Relaxed structures from a DFT study of Cl at the coincidence interface of Mo(110) with N-terminated TiN(111)

They can include metastable forms and reference structures, such as a clean host or a free molecule. Learned potentials proposed many of the starting structures, and made any amorphous part.

A periodic cell (ClMo82N52Ti39), relaxed in r2SCAN with the first 40 atoms held:
174
Lattice="7.2762 2.5725 0 -1.819 12.8626 0 -0.2757 -3.5504 21.373" pbc="T T T"
Ti 0.015 -1.74 17.378
Ti 2.944 -1.738 17.407
Ti 1.447 0.794 17.412
Ti 4.363 0.821 17.388
Ti 2.827 3.326 17.446
Ti 5.783 3.336 17.439
Ti 4.052 11.103 17.44
Ti -0.108 3.313 17.484
Ti 4.223 5.902 17.507
Ti -0.28 8.522 17.497
Ti 1.272 5.947 17.57
Ti 2.655 8.497 17.606
Ti 5.615 8.504 17.551
N -0.018 -0.075 18.58
N 2.939 -0.001 18.638
N 1.364 2.379 18.619
N 4.292 2.438 18.578
N 1.493 -2.5 18.743
N 5.896 0.07 18.739
N 2.763 4.922 18.721
N 5.657 4.893 18.734
N -0.099 4.889 18.769
N 4.308 7.502 18.804
N 2.532 10.395 18.79
N 5.403 10.395 18.83
N 1.118 7.726 18.938
Mo 1.327 3.854 20.045
Mo 0.167 -1.526 20.117
Mo 2.932 -1.48 20.129
Mo 4.039 3.883 20.07
Mo 5.771 6.43 20.092
Mo 2.882 6.502 20.074
Mo -0.609 1.146 20.228
Mo 2.06 1.147 20.243
Mo 4.737 1.131 20.185
Mo -0.511 8.806 20.2
Mo 3.935 11.397 20.162
Mo 0.17 6.25 20.304
Mo 4.79 8.903 20.287
Mo 2.164 9.014 20.381
Mo 1.463 3.437 1.004
Mo 4.176 3.443 1.031
Mo 6.9 3.44 1.044
Mo 5.993 6.032 0.964
Mo 0.526 6.054 1.006
Mo 3.247 6.052 0.968
Mo 2.367 8.618 1.015
Mo 5.075 8.635 1.012
Mo 2.336 0.886 1.076
Mo -0.383 8.589 1.099
Mo -1.292 11.184 1.116
Mo 1.444 11.163 1.124
Mo 4.175 11.157 1.106
Mo 3.264 13.77 1.145
Mo -0.37 4.744 3.246
Mo 0.495 2.179 3.27
Mo 3.221 2.173 3.288
Mo 5.959 2.174 3.299
Mo 2.346 4.747 3.252
Mo 5.055 4.746 3.264
Mo 1.462 7.307 3.275
Mo 4.189 7.315 3.251
Mo 0.53 9.871 3.315
Mo 3.268 9.874 3.301
Mo 6 9.875 3.289
Mo 5.071 12.446 3.329
Mo -0.405 12.452 3.299
Mo 2.333 12.451 3.318
Mo 2.324 0.863 5.489
Mo 6.881 3.441 5.485
Mo 1.428 3.457 5.489
Mo 4.152 3.451 5.49
Mo 0.52 6.026 5.477
Mo 3.254 6.023 5.498
Mo 5.981 6.03 5.506
Mo -0.386 8.582 5.519
Mo 2.349 8.588 5.503
Mo 5.079 8.589 5.495
Mo -1.314 11.146 5.509
Mo 1.416 11.148 5.505
Mo 4.151 11.153 5.519
Mo 3.235 13.722 5.502
Mo 1.363 -0.466 7.724
Mo 0.503 2.13 7.7
Mo 3.218 2.051 7.682
Mo 5.948 2.09 7.711
Mo -0.311 4.767 7.745
Mo 2.325 4.838 7.676
Mo 5.174 4.775 7.696
Mo 1.482 7.335 7.74
Mo 4.226 7.353 7.728
Mo 2.278 12.399 7.742
Mo -1.247 7.297 7.756
Mo 3.265 9.849 7.762
Mo 0.495 9.855 7.767
Mo 5.018 12.4 7.768
Cl 3.415 3.678 9.397
Mo -0.216 8.47 10.045
Mo 5.544 8.454 10.043
Mo 4.181 11.028 10.031
Mo -1.577 11.088 10.033
Mo 1.301 11.053 10.017
Mo 1.55 0.733 10.066
Mo 4.608 0.696 10.056
Mo 5.852 3.244 10.101
Mo -0.114 3.266 10.118
Mo 1.122 5.985 10.064
Mo 4.067 5.999 10.084
Mo 2.663 8.474 10.053
N 0.064 -0.067 11.308
N 3.043 -0.059 11.279
N 1.402 2.527 11.288
N -0.234 5.068 11.343
N 5.643 5.111 11.282
N -0.19 10.198 11.329
N 2.706 10.195 11.344
N 5.606 10.179 11.348
N 4.191 12.759 11.329
N 4.458 2.439 11.413
N 2.68 5.217 11.423
N 4.135 7.647 11.368
N 1.225 7.655 11.384
Ti 2.881 1.731 12.437
Ti 1.537 -0.916 12.532
Ti -0.076 1.667 12.513
Ti 1.357 4.201 12.477
Ti 4.26 4.227 12.508
Ti 5.881 1.627 12.57
Ti -0.201 6.764 12.627
Ti 5.662 6.782 12.611
Ti -1.698 9.343 12.581
Ti 4.155 9.346 12.625
Ti 1.232 9.352 12.616
Ti 2.641 11.935 12.553
Ti 2.716 6.803 12.655
N 1.464 0.795 13.707
N 4.403 0.784 13.73
N 2.828 3.366 13.736
N 5.773 3.361 13.745
N 0.099 -1.805 13.767
N -0.111 3.357 13.761
N 1.269 5.924 13.815
N 4.212 5.928 13.799
N -0.23 8.482 13.812
N 2.689 8.511 13.847
N 5.618 8.492 13.826
N 1.184 11.074 13.768
N 4.115 11.06 13.789
Ti 0.011 -0.072 14.98
Ti 2.959 -0.074 14.981
Ti 5.895 -0.093 15.014
Ti 1.375 2.481 14.97
Ti 4.338 2.49 14.98
Ti 5.7 5.048 15.005
Ti 2.76 5.055 15.029
Ti -0.281 10.206 15.033
Ti -0.172 5.05 15.062
Ti 1.241 7.642 15.119
Ti 4.168 7.638 15.103
Ti 2.654 10.203 15.06
Ti 5.596 10.197 15.084
N 1.488 -0.918 16.188
N 4.421 -0.917 16.221
N -0.067 1.636 16.203
N 2.876 1.646 16.177
N 5.822 1.649 16.176
N 4.264 4.2 16.234
N 1.318 4.203 16.279
N -0.206 6.767 16.342
N 2.724 6.769 16.344
N 5.664 6.767 16.305
N 4.125 9.346 16.343
N -1.732 9.355 16.259
N 1.207 9.355 16.313

A periodic cell (ClMo82N52Ti39), relaxed in r2SCAN with the first 40 atoms held:
174
Lattice="7.2762 2.5725 0 -1.819 12.8626 0 -0.2757 -3.5504 21.373" pbc="T T T"
Ti 0.015 -1.74 17.378
Ti 2.944 -1.738 17.407
Ti 1.447 0.794 17.412
Ti 4.363 0.821 17.388
Ti 2.827 3.326 17.446
Ti 5.783 3.336 17.439
Ti 4.052 11.103 17.44
Ti -0.108 3.313 17.484
Ti 4.223 5.902 17.507
Ti -0.28 8.522 17.497
Ti 1.272 5.947 17.57
Ti 2.655 8.497 17.606
Ti 5.615 8.504 17.551
N -0.018 -0.075 18.58
N 2.939 -0.001 18.638
N 1.364 2.379 18.619
N 4.292 2.438 18.578
N 1.493 -2.5 18.743
N 5.896 0.07 18.739
N 2.763 4.922 18.721
N 5.657 4.893 18.734
N -0.099 4.889 18.769
N 4.308 7.502 18.804
N 2.532 10.395 18.79
N 5.403 10.395 18.83
N 1.118 7.726 18.938
Mo 1.327 3.854 20.045
Mo 0.167 -1.526 20.117
Mo 2.932 -1.48 20.129
Mo 4.039 3.883 20.07
Mo 5.771 6.43 20.092
Mo 2.882 6.502 20.074
Mo -0.609 1.146 20.228
Mo 2.06 1.147 20.243
Mo 4.737 1.131 20.185
Mo -0.511 8.806 20.2
Mo 3.935 11.397 20.162
Mo 0.17 6.25 20.304
Mo 4.79 8.903 20.287
Mo 2.164 9.014 20.381
Mo 1.475 3.437 1.005
Mo 4.191 3.441 1.033
Mo 6.914 3.439 1.044
Mo 6.007 6.031 0.968
Mo 0.54 6.054 1.002
Mo 3.261 6.051 0.971
Mo 2.381 8.615 1.016
Mo 5.091 8.636 1.011
Mo 2.351 0.886 1.078
Mo -0.366 8.589 1.097
Mo -1.277 11.182 1.116
Mo 1.458 11.164 1.125
Mo 4.191 11.156 1.106
Mo 3.279 13.77 1.143
Mo -0.341 4.746 3.248
Mo 2.374 4.75 3.247
Mo 0.527 2.178 3.275
Mo 3.25 2.179 3.288
Mo 5.988 2.175 3.299
Mo 5.087 4.747 3.266
Mo 1.487 7.31 3.275
Mo 4.214 7.314 3.258
Mo 0.558 9.871 3.313
Mo 3.294 9.874 3.302
Mo 6.028 9.873 3.289
Mo 5.097 12.449 3.327
Mo -0.376 12.457 3.304
Mo 2.357 12.452 3.313
Mo 2.372 0.868 5.495
Mo 6.921 3.448 5.498
Mo 1.473 3.466 5.495
Mo 4.197 3.466 5.487
Mo 0.57 6.024 5.492
Mo 3.289 6.036 5.483
Mo 6.022 6.029 5.501
Mo -0.352 8.586 5.519
Mo 2.385 8.587 5.505
Mo 5.117 8.598 5.496
Mo -1.271 11.148 5.503
Mo 1.457 11.147 5.511
Mo 4.189 11.152 5.508
Mo 3.274 13.726 5.5
Mo 1.457 -0.494 7.72
Mo 3.278 2.132 7.707
Mo 5.992 2.058 7.686
Mo 0.68 2.201 7.694
Mo -0.27 4.795 7.716
Mo 2.464 4.775 7.743
Mo 5.093 4.829 7.692
Mo 1.539 7.318 7.743
Mo 4.264 7.35 7.729
Mo 2.327 12.398 7.74
Mo -1.217 7.293 7.758
Mo 0.539 9.834 7.769
Mo 3.295 9.867 7.763
Mo 5.066 12.412 7.757
Cl 6.329 3.711 9.362
Mo 1.174 5.897 10.047
Mo -0.215 8.462 10.042
Mo -1.581 10.994 10.046
Mo 4.181 11.041 10.025
Mo 1.316 11.07 10.029
Mo 1.534 0.675 10.106
Mo 4.503 0.747 10.058
Mo 2.818 3.264 10.12
Mo -0.295 3.446 10.084
Mo 4.039 5.994 10.069
Mo 2.667 8.47 10.052
Mo 5.552 8.476 10.057
N 3.009 -0.08 11.297
N 1.293 2.547 11.264
N 4.347 2.529 11.275
N 2.683 5.083 11.338
N -0.18 10.182 11.342
N 2.709 10.191 11.342
N 4.146 12.787 11.292
N 0.115 -0.13 11.395
N -0.234 5.092 11.367
N 5.602 5.225 11.411
N 1.224 7.615 11.356
N 4.127 7.666 11.387
N 5.602 10.193 11.353
Ti 5.818 1.722 12.427
Ti -0.086 1.657 12.485
Ti 2.855 1.665 12.494
Ti 4.281 4.202 12.462
Ti 2.639 11.933 12.547
Ti 1.535 -0.949 12.566
Ti 1.306 4.224 12.593
Ti -0.204 6.776 12.635
Ti 2.713 6.774 12.623
Ti 5.629 6.808 12.648
Ti 1.223 9.345 12.605
Ti -1.718 9.356 12.578
Ti 4.149 9.354 12.628
N 0.056 -1.792 13.74
N 1.431 0.786 13.731
N 4.392 0.794 13.705
N 2.819 3.356 13.737
N 5.762 3.365 13.715
N -0.134 3.357 13.779
N 1.263 5.929 13.822
N 4.192 5.926 13.806
N -0.241 8.49 13.807
N 2.686 8.486 13.827
N 5.608 8.521 13.849
N 1.2 11.054 13.785
N 4.106 11.07 13.788
Ti -0.003 -0.082 14.975
Ti 2.943 -0.08 14.986
Ti 5.879 -0.079 14.998
Ti 1.359 2.473 14.981
Ti 4.318 2.493 14.968
Ti 2.753 5.051 15.025
Ti 5.694 5.056 15.002
Ti -0.273 10.198 15.037
Ti -0.181 5.059 15.08
Ti 1.239 7.625 15.11
Ti 4.159 7.651 15.114
Ti 2.65 10.205 15.059
Ti 5.585 10.208 15.083
N 1.478 -0.921 16.185
N 4.418 -0.918 16.217
N -0.077 1.63 16.205
N 2.873 1.644 16.176
N 5.812 1.652 16.171
N 4.262 4.2 16.234
N 1.316 4.202 16.28
N -0.212 6.774 16.345
N 2.722 6.769 16.343
N 5.659 6.768 16.308
N 1.208 9.347 16.309
N -1.742 9.366 16.254
N 4.123 9.35 16.348

A periodic cell (ClMo82N52Ti39), relaxed in r2SCAN with the first 40 atoms held:
174
Lattice="7.2762 2.5725 0 -1.819 12.8626 0 -0.2757 -3.5504 21.373" pbc="T T T"
Ti 0.015 -1.74 17.378
Ti 2.944 -1.738 17.407
Ti 1.447 0.794 17.412
Ti 4.363 0.821 17.388
Ti 2.827 3.326 17.446
Ti 5.783 3.336 17.439
Ti 4.052 11.103 17.44
Ti -0.108 3.313 17.484
Ti 4.223 5.902 17.507
Ti -0.28 8.522 17.497
Ti 1.272 5.947 17.57
Ti 2.655 8.497 17.606
Ti 5.615 8.504 17.551
N -0.018 -0.075 18.58
N 2.939 -0.001 18.638
N 1.364 2.379 18.619
N 4.292 2.438 18.578
N 1.493 -2.5 18.743
N 5.896 0.07 18.739
N 2.763 4.922 18.721
N 5.657 4.893 18.734
N -0.099 4.889 18.769
N 4.308 7.502 18.804
N 2.532 10.395 18.79
N 5.403 10.395 18.83
N 1.118 7.726 18.938
Mo 1.327 3.854 20.045
Mo 0.167 -1.526 20.117
Mo 2.932 -1.48 20.129
Mo 4.039 3.883 20.07
Mo 5.771 6.43 20.092
Mo 2.882 6.502 20.074
Mo -0.609 1.146 20.228
Mo 2.06 1.147 20.243
Mo 4.737 1.131 20.185
Mo -0.511 8.806 20.2
Mo 3.935 11.397 20.162
Mo 0.17 6.25 20.304
Mo 4.79 8.903 20.287
Mo 2.164 9.014 20.381
Mo 1.456 3.44 1.002
Mo 4.17 3.444 1.031
Mo 6.894 3.442 1.045
Mo 5.989 6.035 0.964
Mo 0.52 6.056 1.002
Mo 3.241 6.054 0.966
Mo 2.359 8.618 1.016
Mo 5.068 8.637 1.014
Mo 2.332 0.888 1.077
Mo -0.39 8.594 1.099
Mo -1.298 11.185 1.115
Mo 1.437 11.166 1.123
Mo 4.166 11.159 1.106
Mo 3.257 13.773 1.143
Mo 2.331 4.75 3.248
Mo 0.484 2.177 3.27
Mo 3.208 2.175 3.288
Mo 5.946 2.175 3.293
Mo -0.382 4.746 3.25
Mo 5.04 4.751 3.26
Mo 1.452 7.314 3.269
Mo 4.173 7.316 3.25
Mo 0.519 9.875 3.312
Mo 3.252 9.88 3.3
Mo 5.988 9.876 3.287
Mo 5.056 12.45 3.328
Mo -0.413 12.455 3.302
Mo 2.32 12.454 3.319
Mo 2.309 0.871 5.495
Mo 6.864 3.442 5.476
Mo 1.405 3.456 5.494
Mo 4.139 3.454 5.473
Mo 0.508 6.023 5.487
Mo 3.233 6.031 5.506
Mo 5.963 6.028 5.495
Mo -0.404 8.59 5.514
Mo 2.328 8.587 5.5
Mo 5.048 8.599 5.48
Mo -1.334 11.152 5.498
Mo 1.398 11.156 5.515
Mo 4.133 11.154 5.518
Mo 3.214 13.723 5.508
Mo 1.34 -0.47 7.719
Mo 0.512 2.076 7.702
Mo 3.197 2.12 7.709
Mo 5.895 2.122 7.703
Mo 5.038 4.707 7.68
Mo -0.423 4.844 7.67
Mo 2.419 4.791 7.684
Mo 1.462 7.341 7.736
Mo -1.294 7.321 7.75
Mo 4.203 7.333 7.756
Mo 0.484 9.84 7.764
Mo 3.247 9.859 7.76
Mo 2.246 12.405 7.756
Mo 4.99 12.421 7.763
Cl 0.39 3.619 9.471
Mo 4.604 0.813 10.046
Mo 2.651 8.438 10.037
Mo -0.22 8.471 10.044
Mo 1.302 11.031 10.018
Mo 4.181 11.039 10.032
Mo -1.587 11.059 10.013
Mo 1.66 0.666 10.067
Mo 2.857 3.251 10.099
Mo 5.841 3.279 10.066
Mo 4.215 5.834 10.112
Mo 1.166 5.952 10.076
Mo 5.499 8.546 10.066
N 3.09 -0.09 11.317
N 0.091 -0.044 11.273
N 4.362 2.522 11.32
N 2.712 5.089 11.308
N 5.712 5.08 11.315
N 4.132 7.621 11.342
N -0.189 10.202 11.328
N 2.71 10.176 11.335
N 4.179 12.777 11.307
N 1.505 2.431 11.436
N -0.24 5.204 11.438
N 1.231 7.622 11.357
N 5.605 10.221 11.375
Ti 1.533 -0.914 12.539
Ti -0.067 1.73 12.455
Ti 5.875 1.666 12.521
Ti 1.32 4.224 12.541
Ti 4.257 4.233 12.547
Ti 5.699 6.766 12.496
Ti 2.658 11.923 12.55
Ti 2.932 1.643 12.586
Ti 2.742 6.777 12.62
Ti 1.237 9.344 12.61
Ti 4.155 9.333 12.617
Ti -1.691 9.351 12.589
Ti -0.201 6.795 12.657
N 0.075 -1.785 13.745
N 1.466 0.782 13.732
N 5.796 3.367 13.721
N 4.442 0.771 13.752
N -0.112 3.365 13.763
N 2.829 3.36 13.773
N 1.283 5.928 13.812
N 4.228 5.928 13.783
N -0.228 8.51 13.829
N 2.697 8.482 13.822
N 5.62 8.489 13.82
N 1.191 11.064 13.767
N 4.122 11.053 13.789
Ti 0.02 -0.069 14.973
Ti 2.971 -0.092 14.998
Ti 5.886 -0.086 15.01
Ti 1.392 2.473 14.986
Ti 4.349 2.498 14.988
Ti 2.76 5.045 15.037
Ti 5.712 5.054 14.994
Ti -0.28 10.205 15.031
Ti -0.17 5.054 15.066
Ti 1.246 7.632 15.11
Ti 4.173 7.629 15.084
Ti 2.663 10.192 15.059
Ti 5.596 10.214 15.087
N 1.488 -0.917 16.19
N 4.43 -0.928 16.224
N -0.067 1.636 16.204
N 2.885 1.641 16.183
N 5.83 1.651 16.18
N 4.272 4.206 16.233
N 1.318 4.202 16.28
N -0.207 6.769 16.342
N 2.727 6.769 16.34
N 5.663 6.768 16.304
N 4.13 9.339 16.339
N -1.734 9.363 16.261
N 1.208 9.351 16.307

A periodic cell (ClMo82N52Ti39), relaxed in r2SCAN with the first 40 atoms held:
174
Lattice="7.2762 2.5725 0 -1.819 12.8626 0 -0.2757 -3.5504 21.373" pbc="T T T"
Ti 0.015 -1.74 17.378
Ti 2.944 -1.738 17.407
Ti 1.447 0.794 17.412
Ti 4.363 0.821 17.388
Ti 2.827 3.326 17.446
Ti 5.783 3.336 17.439
Ti 4.052 11.103 17.44
Ti -0.108 3.313 17.484
Ti 4.223 5.902 17.507
Ti -0.28 8.522 17.497
Ti 1.272 5.947 17.57
Ti 2.655 8.497 17.606
Ti 5.615 8.504 17.551
N -0.018 -0.075 18.58
N 2.939 -0.001 18.638
N 1.364 2.379 18.619
N 4.292 2.438 18.578
N 1.493 -2.5 18.743
N 5.896 0.07 18.739
N 2.763 4.922 18.721
N 5.657 4.893 18.734
N -0.099 4.889 18.769
N 4.308 7.502 18.804
N 2.532 10.395 18.79
N 5.403 10.395 18.83
N 1.118 7.726 18.938
Mo 1.327 3.854 20.045
Mo 0.167 -1.526 20.117
Mo 2.932 -1.48 20.129
Mo 4.039 3.883 20.07
Mo 5.771 6.43 20.092
Mo 2.882 6.502 20.074
Mo -0.609 1.146 20.228
Mo 2.06 1.147 20.243
Mo 4.737 1.131 20.185
Mo -0.511 8.806 20.2
Mo 3.935 11.397 20.162
Mo 0.17 6.25 20.304
Mo 4.79 8.903 20.287
Mo 2.164 9.014 20.381
Mo 1.483 3.437 1.008
Mo 4.197 3.441 1.034
Mo 6.923 3.439 1.046
Mo 6.014 6.031 0.97
Mo 0.548 6.056 1
Mo 3.267 6.052 0.967
Mo 2.389 8.617 1.013
Mo 5.098 8.635 1.012
Mo 2.357 0.887 1.077
Mo -0.356 8.589 1.098
Mo -1.268 11.184 1.115
Mo 1.466 11.162 1.125
Mo 4.198 11.159 1.107
Mo 3.286 13.771 1.145
Mo 2.389 4.753 3.249
Mo 0.544 2.18 3.279
Mo 3.268 2.179 3.294
Mo 6.007 2.18 3.298
Mo -0.326 4.746 3.252
Mo 5.102 4.752 3.262
Mo 1.504 7.31 3.276
Mo 4.226 7.317 3.254
Mo 0.573 9.874 3.312
Mo 3.308 9.875 3.299
Mo 6.043 9.874 3.289
Mo 5.111 12.448 3.321
Mo -0.358 12.458 3.305
Mo 2.375 12.458 3.318
Mo 2.396 0.877 5.505
Mo 1.492 3.462 5.5
Mo 4.228 3.474 5.483
Mo 6.949 3.463 5.501
Mo 0.59 6.031 5.492
Mo 3.317 6.032 5.496
Mo 6.036 6.043 5.484
Mo -0.327 8.586 5.511
Mo 2.404 8.592 5.506
Mo 5.137 8.597 5.494
Mo 1.485 11.148 5.508
Mo -1.248 11.152 5.505
Mo 4.217 11.151 5.509
Mo 3.308 13.726 5.502
Mo 1.484 -0.516 7.702
Mo 6.026 2.134 7.719
Mo 0.547 2.234 7.71
Mo 3.411 2.185 7.667
Mo -0.259 4.794 7.714
Mo 2.484 4.799 7.715
Mo 5.202 4.778 7.748
Mo 1.554 7.313 7.747
Mo 4.297 7.341 7.728
Mo 2.408 12.369 7.733
Mo -1.198 7.31 7.758
Mo 3.325 9.848 7.766
Mo 0.571 9.85 7.769
Mo 5.102 12.406 7.752
Cl 1.871 1.161 9.331
Mo -0.215 8.458 10.035
Mo 2.667 8.467 10.049
Mo -1.642 11.034 10.037
Mo 1.318 11.016 10.045
Mo 4.207 11.051 10.028
Mo 4.514 0.694 10.11
Mo 5.77 3.263 10.126
Mo -0.298 3.433 10.075
Mo 2.67 3.437 10.105
Mo 1.182 5.908 10.06
Mo 4.101 5.907 10.053
Mo 5.557 8.467 10.056
N 0.016 -0.055 11.277
N 4.248 2.544 11.261
N 5.614 5.099 11.333
N -0.212 10.202 11.31
N 2.719 10.179 11.346
N 4.13 12.768 11.301
N 3.041 -0.113 11.367
N 1.268 2.655 11.403
N -0.238 5.107 11.386
N 2.69 5.105 11.361
N 1.224 7.623 11.36
N 4.126 7.626 11.358
N 5.609 10.187 11.353
Ti 1.477 -0.856 12.425
Ti -0.062 1.641 12.455
Ti 2.847 1.648 12.462
Ti 5.79 1.657 12.494
Ti 4.233 4.233 12.577
Ti 1.278 4.251 12.633
Ti -0.206 6.786 12.64
Ti 2.714 6.786 12.632
Ti 5.631 6.781 12.616
Ti 4.143 9.348 12.614
Ti -1.721 9.357 12.57
Ti 1.208 9.358 12.602
Ti 2.64 11.906 12.557
N 0.048 -1.782 13.717
N 1.425 0.791 13.705
N 4.361 0.783 13.729
N 5.756 3.356 13.718
N -0.148 3.359 13.791
N 2.8 3.355 13.757
N 4.191 5.932 13.813
N 1.257 5.957 13.847
N -0.248 8.5 13.805
N 2.677 8.494 13.82
N 5.605 8.498 13.829
N 1.163 11.069 13.754
N 4.12 11.054 13.802
Ti -0.018 -0.081 14.965
Ti 2.935 -0.091 14.978
Ti 5.865 -0.086 15.001
Ti 1.357 2.483 14.984
Ti 4.306 2.49 14.979
Ti 2.747 5.063 15.046
Ti 5.691 5.052 14.999
Ti -0.288 10.211 15.02
Ti -0.187 5.074 15.092
Ti 1.231 7.634 15.11
Ti 4.158 7.633 15.102
Ti 2.66 10.197 15.061
Ti 5.584 10.211 15.083
N 1.471 -0.919 16.18
N 4.41 -0.922 16.214
N -0.078 1.63 16.206
N 2.864 1.637 16.179
N 5.809 1.649 16.17
N 4.261 4.2 16.237
N 1.312 4.204 16.284
N 2.718 6.778 16.349
N 5.657 6.768 16.309
N 4.125 9.343 16.343
N -1.745 9.365 16.25
N 1.199 9.358 16.304
N -0.213 6.779 16.35

A periodic cell (ClMo82N52Ti39), relaxed in r2SCAN with the first 40 atoms held:
174
Lattice="7.2762 2.5725 0 -1.819 12.8626 0 -0.2757 -3.5504 21.373" pbc="T T T"
Ti 0.015 -1.74 17.378
Ti 2.944 -1.738 17.407
Ti 1.447 0.794 17.412
Ti 4.363 0.821 17.388
Ti 2.827 3.326 17.446
Ti 5.783 3.336 17.439
Ti 4.052 11.103 17.44
Ti -0.108 3.313 17.484
Ti 4.223 5.902 17.507
Ti -0.28 8.522 17.497
Ti 1.272 5.947 17.57
Ti 2.655 8.497 17.606
Ti 5.615 8.504 17.551
N -0.018 -0.075 18.58
N 2.939 -0.001 18.638
N 1.364 2.379 18.619
N 4.292 2.438 18.578
N 1.493 -2.5 18.743
N 5.896 0.07 18.739
N 2.763 4.922 18.721
N 5.657 4.893 18.734
N -0.099 4.889 18.769
N 4.308 7.502 18.804
N 2.532 10.395 18.79
N 5.403 10.395 18.83
N 1.118 7.726 18.938
Mo 1.327 3.854 20.045
Mo 0.167 -1.526 20.117
Mo 2.932 -1.48 20.129
Mo 4.039 3.883 20.07
Mo 5.771 6.43 20.092
Mo 2.882 6.502 20.074
Mo -0.609 1.146 20.228
Mo 2.06 1.147 20.243
Mo 4.737 1.131 20.185
Mo -0.511 8.806 20.2
Mo 3.935 11.397 20.162
Mo 0.17 6.25 20.304
Mo 4.79 8.903 20.287
Mo 2.164 9.014 20.381
Mo 1.489 3.437 1.009
Mo 4.204 3.439 1.036
Mo 6.929 3.438 1.045
Mo 6.019 6.03 0.969
Mo 0.554 6.053 1.003
Mo 3.275 6.053 0.965
Mo 2.397 8.615 1.014
Mo 5.106 8.636 1.01
Mo 2.366 0.884 1.079
Mo -0.35 8.591 1.098
Mo -1.263 11.184 1.117
Mo 1.474 11.163 1.123
Mo 4.205 11.156 1.105
Mo 3.292 13.77 1.145
Mo -0.318 4.747 3.248
Mo 0.557 2.181 3.273
Mo 3.281 2.179 3.297
Mo 6.019 2.179 3.302
Mo 2.403 4.75 3.252
Mo 5.113 4.751 3.263
Mo 1.516 7.308 3.272
Mo 4.239 7.314 3.257
Mo 0.585 9.87 3.308
Mo 3.321 9.875 3.299
Mo 6.055 9.874 3.288
Mo -0.344 12.459 3.301
Mo 2.388 12.454 3.32
Mo 5.127 12.452 3.326
Mo -0.3 0.897 5.488
Mo 2.416 0.882 5.514
Mo 1.499 3.475 5.48
Mo 4.236 3.462 5.499
Mo 0.606 6.029 5.489
Mo 3.332 6.035 5.495
Mo 6.057 6.032 5.498
Mo -0.303 8.583 5.508
Mo 2.426 8.588 5.504
Mo 5.152 8.597 5.496
Mo -1.216 11.15 5.501
Mo 1.502 11.148 5.51
Mo 4.24 11.148 5.509
Mo 3.325 13.732 5.509
Mo 1.492 -0.445 7.742
Mo 3.262 2.198 7.687
Mo 6.123 2.155 7.653
Mo -0.229 4.785 7.714
Mo 2.487 4.797 7.715
Mo 5.222 4.793 7.725
Mo 1.573 7.327 7.747
Mo 4.31 7.331 7.735
Mo 2.437 12.343 7.724
Mo 5.178 12.375 7.741
Mo 0.642 2.195 7.754
Mo -1.169 7.29 7.759
Mo 0.604 9.846 7.764
Mo 3.354 9.859 7.772
Cl 4.629 1.182 9.304
Mo -0.191 8.464 10.034
Mo 2.668 8.454 10.044
Mo 1.268 11.033 10.037
Mo 4.209 11.039 10.047
Mo 1.455 0.706 10.142
Mo -0.234 3.334 10.058
Mo 2.665 3.445 10.087
Mo 5.659 3.408 10.12
Mo 1.185 5.895 10.061
Mo 4.111 5.915 10.069
Mo 5.558 8.468 10.051
Mo -1.597 11.018 10.079
N 2.958 -0.069 11.288
N -0.059 -0.039 11.269
N 1.283 2.545 11.329
N -0.22 10.177 11.33
N 2.698 10.193 11.321
N 5.615 10.178 11.349
N 4.145 12.765 11.333
N 4.232 2.652 11.403
N -0.24 5.067 11.358
N 2.686 5.12 11.38
N 5.629 5.11 11.351
N 1.23 7.615 11.361
N 4.127 7.633 11.363
Ti 5.789 1.624 12.442
Ti 2.585 11.994 12.428
Ti 1.451 -0.919 12.5
Ti 2.878 1.652 12.453
Ti -0.11 1.672 12.565
Ti 1.284 4.226 12.604
Ti 4.213 4.265 12.615
Ti -0.212 6.783 12.624
Ti 2.712 6.796 12.642
Ti 5.631 6.793 12.621
Ti -1.722 9.336 12.557
Ti 1.205 9.36 12.598
Ti 4.131 9.36 12.614
N 0.019 -1.796 13.738
N 1.421 0.784 13.711
N 4.364 0.789 13.703
N 5.742 3.356 13.739
N 1.159 11.078 13.739
N -0.148 3.363 13.796
N 2.789 3.362 13.771
N 1.254 5.937 13.826
N 4.188 5.961 13.839
N -0.235 8.486 13.815
N 2.673 8.504 13.82
N 5.6 8.506 13.821
N 4.089 11.069 13.767
Ti -0.028 -0.082 14.976
Ti 2.924 -0.09 14.973
Ti 5.861 -0.094 14.993
Ti 1.355 2.48 14.985
Ti 4.308 2.501 14.982
Ti 5.687 5.067 15.021
Ti -0.301 10.203 15.024
Ti 2.648 10.207 15.049
Ti -0.187 5.056 15.078
Ti 2.742 5.076 15.056
Ti 1.231 7.638 15.112
Ti 4.152 7.643 15.102
Ti 5.593 10.205 15.083
N 1.469 -0.923 16.178
N 4.405 -0.919 16.211
N -0.078 1.631 16.209
N 2.866 1.637 16.179
N 5.803 1.643 16.173
N 4.258 4.203 16.241
N -1.752 9.362 16.247
N 1.311 4.205 16.287
N -0.21 6.773 16.345
N 5.654 6.778 16.315
N 1.197 9.357 16.3
N 4.12 9.353 16.34
N 2.718 6.781 16.353
